Relaxed structures: R-3 BaSnF6(10-10) on C2/c BiVO4(010)

1 cell of BaSnF6(10-10) on 2 of BiVO4(010), with [1-210] along [100]; the film is strained by −1.1% and −1.3% in the plane and +1.1% along its normal. The learned potential PET-MAD placed the film on the substrate, for up to three pairs of terminations. DFT then relaxed up to 6 Å on each side of the interface, with the rest of the substrate held and the rest of the film rigid, and the same atoms of each slab alone.

The interface (9 Ba, 16 Bi, 54 F, 64 O, 9 Sn and 16 V atoms), relaxed in r2SCAN+rVV10:
168
Lattice="-5.1087 5.1177 0 -5.112 -5.1177 0 0 0 57.6" pbc="T T F"
O -4.595 -1.139 7.227
O -8.204 1.145 7.222
O -3.094 1.145 7.222
O -4.593 3.979 7.227
Bi -6.381 -2.555 8.198
V -8.945 0.001 8.164
V -3.835 0.001 8.164
Bi -6.38 2.562 8.198
O -5.147 -4.286 9.07
O -7.616 -0.827 9.05
O -2.506 -0.827 9.05
O -5.145 0.831 9.07
O -5.132 -1.796 10.002
O -7.636 1.801 10.009
O -2.525 1.801 10.009
O -5.131 3.321 10.002
V -3.833 -2.56 10.905
Bi -6.386 -0.001 10.907
Bi -1.275 -0.001 10.907
V -3.831 2.557 10.905
O -8.263 -1.323 11.845
O -3.153 -1.323 11.845
O -4.519 -3.791 11.851
O -4.517 1.327 11.851
O -5.676 -1.288 12.953
O -7.1 1.288 12.953
O -1.99 1.288 12.953
O -5.674 3.829 12.953
V -6.389 -2.559 13.875
Bi -8.943 0 13.87
Bi -3.833 0 13.87
V -6.387 2.559 13.875
O -5.112 -3.282 14.791
O -7.666 -1.835 14.791
O -2.555 -1.835 14.791
O -5.11 1.835 14.791
O -5.111 -0.724 15.829
O -7.665 0.723 15.829
O -2.555 0.723 15.829
O -5.109 4.394 15.829
V -6.388 0 16.745
V -1.278 0 16.745
Bi -3.834 -2.559 16.75
Bi -3.832 2.559 16.75
O -5.676 -3.847 17.667
O -7.101 -1.271 17.667
O -1.991 -1.271 17.667
O -5.675 1.271 17.667
O -4.546 -1.271 18.735
O -8.23 1.271 18.735
O -3.12 1.271 18.735
O -4.544 3.847 18.735
Bi -6.389 -2.559 19.652
V -8.943 0 19.657
V -3.833 0 19.657
Bi -6.387 2.559 19.652
O -5.112 -4.394 20.573
O -7.666 -0.724 20.573
O -2.556 -0.723 20.573
O -5.11 0.723 20.573
O -5.111 -1.835 21.611
O -7.665 1.835 21.611
O -2.555 1.835 21.611
O -5.109 3.282 21.611
V -3.834 -2.559 22.527
Bi -6.388 0 22.533
Bi -1.278 0 22.533
V -3.832 2.559 22.527
O -4.547 -3.829 23.449
O -8.231 -1.288 23.449
O -3.12 -1.288 23.449
O -4.545 1.288 23.449
O -7.075 1.321 24.515
O -5.693 3.805 24.533
O -5.703 -1.305 24.586
O -1.97 1.311 24.564
V -6.383 -2.571 25.507
Bi -8.925 -0.002 25.501
Bi -3.838 0.006 25.477
V -6.376 2.552 25.453
O -5.083 1.818 26.349
O -5.082 -3.3 26.395
O -7.679 -1.824 26.427
O -2.567 -1.809 26.367
O -7.646 0.748 27.309
O -5.016 -0.801 27.45
O -2.552 0.837 27.39
O -5.009 4.372 27.358
Bi -3.699 -2.493 28.209
Bi -3.817 2.551 28.24
V -6.441 -0.097 28.292
V -1.212 0.046 28.259
O -1.934 -1.203 29.094
O -7.248 -1.307 29.222
O -5.63 -3.948 29.291
O -5.873 1.071 29.27
F -4.369 -1.301 30.326
F -3.454 1.474 30.559
F -1.797 -0.231 31.617
Ba -6.272 -2.704 31.74
Sn -3.726 -0.079 31.779
F -5.657 0.096 32.117
F -5.195 2.919 32.425
F -9.544 0.654 32.658
F -3.797 -1.767 32.822
F -3.287 1.112 33.285
F -7.795 -1.155 33.357
Sn -4.604 4.161 33.805
Ba -7.1 1.597 33.916
F -1.396 -0.725 34.283
F -5.992 -2.976 34.511
F -5.323 -0.216 34.884
F -4.678 2.602 35.029
F -9.101 0.208 35.284
F -3.507 -2.013 35.635
Sn -5.43 -1.831 36.014
Ba -2.89 0.752 35.999
F -7.355 -1.625 36.38
F -6.832 1.28 36.636
F -1.085 -1.058 37.013
F -5.534 -3.45 37.133
F -4.894 -0.67 37.512
F -4.371 2.224 37.753
Ba -8.844 -0.121 38.143
Sn -6.288 2.437 38.141
F -3.099 -2.473 38.526
F -2.574 0.427 38.771
F -7.047 -1.911 39.148
F -6.385 0.815 39.269
F -5.744 3.595 39.648
F -5.225 -3.747 39.888
Ba -4.585 -0.974 40.278
Sn -2.03 1.584 40.277
F -3.949 1.792 40.661
F -8.536 -0.426 40.907
F -2.789 -2.764 41.284
F -2.126 -0.038 41.404
F -6.598 -2.376 41.783
F -6.075 0.518 42.024
Sn -7.992 0.731 42.412
Ba -5.436 3.29 42.413
F -4.803 -4.179 42.797
F -4.278 -1.279 43.042
F -3.639 1.501 43.419
F -8.088 -0.891 43.54
F -7.448 1.889 43.919
F -1.817 -0.335 44.159
Sn -3.738 -0.122 44.537
Ba -6.272 -2.693 44.59
F -5.661 0.06 44.938
F -5.184 2.964 45.282
F -9.611 0.583 45.538
F -3.831 -1.727 45.68
F -3.181 1.029 46.045
F -7.781 -1.239 46.289
Ba -7.18 1.558 46.679
Sn -4.569 4.133 46.755
F -1.382 -0.782 47.201
F -5.938 -2.985 47.348
F -5.411 -0.228 47.835
F -4.739 2.52 47.907
F -9.046 0.233 48.129
F -3.49 -2.068 48.487
Ba -2.918 0.754 48.739
Sn -5.431 -1.906 48.953
F -7.374 -1.757 49.245
F -5.67 -3.562 49.983
F -4.731 -0.689 50.333

The strained slab of R-3 BaSnF6(10-10) alone (9 Ba, 54 F and 9 Sn atoms), relaxed in r2SCAN+rVV10:
72
Lattice="-5.1087 5.1177 0 -5.112 -5.1177 0 0 0 33.6" pbc="T T F"
F -4.419 -1.275 6.785
F -3.497 1.596 7.133
F -1.789 -0.215 7.857
Sn -3.725 -0.056 8.162
Ba -6.239 -2.715 8.353
F -5.66 0.113 8.622
F -5.218 2.927 8.967
F -9.538 0.639 9.189
F -3.745 -1.731 9.274
F -3.209 1.028 9.755
F -7.778 -1.175 9.879
Sn -4.583 4.141 10.341
Ba -7.094 1.605 10.418
F -1.373 -0.721 10.798
F -5.971 -2.985 11.033
F -5.334 -0.229 11.411
F -4.655 2.573 11.549
F -9.08 0.192 11.811
F -3.503 -2.021 12.15
Sn -5.424 -1.837 12.546
Ba -2.886 0.73 12.5
F -7.35 -1.648 12.902
F -6.819 1.272 13.163
F -1.072 -1.066 13.54
F -5.521 -3.458 13.66
F -4.881 -0.678 14.039
F -4.358 2.215 14.28
Ba -8.831 -0.13 14.669
Sn -6.275 2.429 14.668
F -3.086 -2.481 15.053
F -2.561 0.419 15.298
F -7.034 -1.919 15.675
F -6.372 0.807 15.796
F -5.731 3.587 16.174
F -5.212 -3.755 16.415
Ba -4.572 -0.983 16.805
Sn -2.017 1.576 16.804
F -3.936 1.784 17.188
F -8.524 -0.434 17.433
F -2.776 -2.772 17.81
F -2.113 -0.046 17.931
F -6.585 -2.384 18.31
F -6.062 0.51 18.55
Sn -7.979 0.723 18.939
Ba -5.423 3.282 18.94
F -4.79 -4.187 19.323
F -4.265 -1.287 19.569
F -3.626 1.492 19.946
F -8.076 -0.899 20.066
F -7.435 1.881 20.445
F -1.804 -0.343 20.686
Ba -6.26 -2.702 21.117
Sn -3.725 -0.13 21.064
F -5.648 0.052 21.465
F -5.171 2.956 21.809
F -9.598 0.575 22.065
F -3.819 -1.736 22.207
F -3.168 1.021 22.572
F -7.768 -1.247 22.816
Ba -7.167 1.549 23.206
Sn -4.556 4.125 23.282
F -1.369 -0.791 23.728
F -5.926 -2.993 23.875
F -5.398 -0.237 24.362
F -4.727 2.511 24.434
F -9.033 0.225 24.656
F -3.478 -2.076 25.014
Ba -2.906 0.746 25.266
Sn -5.418 -1.914 25.48
F -7.361 -1.765 25.772
F -5.657 -3.57 26.51
F -4.719 -0.697 26.859

The interface (9 Ba, 16 Bi, 54 F, 64 O, 9 Sn and 16 V atoms), relaxed in r2SCAN+rVV10:
168
Lattice="-5.1087 5.1177 0 -5.112 -5.1177 0 0 0 57.6" pbc="T T F"
O -4.989 -1.79 7.203
O -7.814 1.825 7.174
O -2.704 1.825 7.174
O -4.987 3.327 7.203
V -3.837 -2.558 8.13
V -3.836 2.559 8.13
Bi -6.379 -0.02 8.161
Bi -1.269 -0.02 8.161
O -4.661 -3.889 9.015
O -8.112 -1.245 9.027
O -3.001 -1.245 9.027
O -4.659 1.229 9.015
O -5.63 -1.258 9.973
O -7.146 1.259 9.972
O -2.035 1.259 9.972
O -5.629 3.86 9.973
V -6.392 -2.56 10.872
Bi -8.941 0.001 10.876
Bi -3.83 0.001 10.876
V -6.391 2.558 10.872
O -5.154 -3.247 11.812
O -7.625 -1.872 11.817
O -2.515 -1.872 11.817
O -5.153 1.871 11.812
O -5.111 -0.724 12.904
O -7.665 0.723 12.904
O -2.555 0.723 12.904
O -5.109 4.394 12.904
Bi -3.834 -2.559 13.825
V -6.388 0 13.82
V -1.278 0 13.82
Bi -3.832 2.559 13.825
O -5.676 -3.847 14.742
O -7.101 -1.271 14.742
O -1.991 -1.271 14.742
O -5.675 1.271 14.742
O -4.546 -1.271 15.809
O -8.23 1.271 15.809
O -3.12 1.271 15.809
O -4.544 3.847 15.809
Bi -6.389 -2.559 16.726
V -8.943 0 16.731
V -3.833 0 16.731
Bi -6.387 2.559 16.726
O -5.112 -4.394 17.647
O -7.666 -0.724 17.647
O -2.556 -0.723 17.647
O -5.11 0.723 17.647
O -5.111 -1.835 18.686
O -7.665 1.835 18.686
O -2.555 1.835 18.686
O -5.109 3.282 18.686
V -3.834 -2.559 19.602
Bi -6.388 0 19.607
Bi -1.278 0 19.607
V -3.832 2.559 19.602
O -4.547 -3.829 20.524
O -8.231 -1.288 20.524
O -3.12 -1.288 20.524
O -4.545 1.288 20.524
O -5.676 -1.288 21.591
O -7.1 1.288 21.591
O -1.99 1.288 21.591
O -5.674 3.829 21.591
V -6.389 -2.559 22.513
Bi -8.943 0 22.508
Bi -3.833 0 22.508
V -6.387 2.559 22.513
O -5.112 -3.282 23.429
O -7.666 -1.835 23.429
O -2.555 -1.835 23.429
O -5.11 1.835 23.429
O -5.143 -0.699 24.526
O -7.608 0.693 24.528
O -2.507 0.682 24.489
O -5.129 4.411 24.502
Bi -3.842 -2.518 25.439
V -1.274 -0.001 25.432
Bi -3.852 2.578 25.444
V -6.384 0.004 25.481
O -5.653 -3.79 26.316
O -2.039 -1.268 26.339
O -7.186 -1.264 26.369
O -5.665 1.337 26.371
O -4.683 -1.204 27.24
O -4.669 3.786 27.259
O -8.139 1.287 27.424
O -3.01 1.339 27.369
Bi -6.388 -2.627 28.164
V -8.976 -0.066 28.217
V -3.932 0.061 28.224
Bi -6.416 2.57 28.225
O -5.135 -4.464 29.035
O -2.891 -0.756 29.194
O -5.09 0.88 29.162
O -7.986 -0.905 29.272
F -1.927 1.619 30.403
F -5.912 3.668 30.687
F -9.428 0.483 31.558
Sn -1.14 0.253 31.679
Ba -3.619 2.989 31.912
F -3.054 0.05 32.104
F -7.687 2.385 32.479
F -6.882 -0.425 32.729
F -6.284 -3.202 32.81
F -5.772 4.286 33.281
F -5.141 1.39 33.439
Ba -4.482 -1.411 33.938
Sn -7.06 1.188 33.877
F -8.963 0.926 34.326
F -3.358 3.22 34.578
F -2.734 0.441 34.925
F -7.16 2.757 35.08
F -6.458 0.014 35.35
F -6.006 -2.895 35.667
Ba -5.384 4.599 36.024
Sn -2.815 2.043 36.07
F -4.741 1.858 36.43
F -4.209 -1.066 36.683
F -8.68 1.272 37.06
F -8.02 -1.454 37.181
F -2.269 0.884 37.56
F -6.857 3.108 37.8
Sn -3.665 -2.223 38.189
Ba -6.219 0.335 38.19
F -5.585 -2.431 38.573
F -5.059 4.904 38.819
F -4.421 2.125 39.196
F -3.761 -0.601 39.316
F -8.231 1.737 39.695
F -7.71 -1.157 39.936
Ba -1.96 1.188 40.326
Sn -4.515 3.747 40.324
F -6.434 3.54 40.709
F -5.912 0.64 40.954
F -5.275 -2.14 41.331
F -9.722 0.252 41.452
F -3.972 2.59 41.831
F -3.451 -0.304 42.071
Sn -5.368 -0.517 42.46
Ba -7.922 2.041 42.461
F -7.287 -0.725 42.844
F -1.653 1.493 43.09
F -6.124 3.831 43.467
F -5.463 1.105 43.587
F -4.825 -1.675 43.966
F -9.413 0.549 44.206
Sn -1.114 0.336 44.585
Ba -3.646 2.907 44.638
F -3.036 0.154 44.986
F -7.67 2.368 45.33
F -6.987 -0.369 45.586
F -6.318 -3.176 45.728
F -5.666 4.302 46.093
F -5.155 1.453 46.337
Ba -4.557 -1.344 46.727
Sn -7.056 1.198 46.803
F -8.978 0.996 47.249
F -3.312 3.199 47.396
F -2.786 0.442 47.882
F -7.225 2.812 47.955
F -6.421 -0.019 48.177
F -5.977 -2.836 48.535
Ba -5.403 4.578 48.787
Sn -2.805 2.12 49.001
F -4.748 1.971 49.293
F -8.155 -1.342 50.031
F -2.107 0.903 50.38
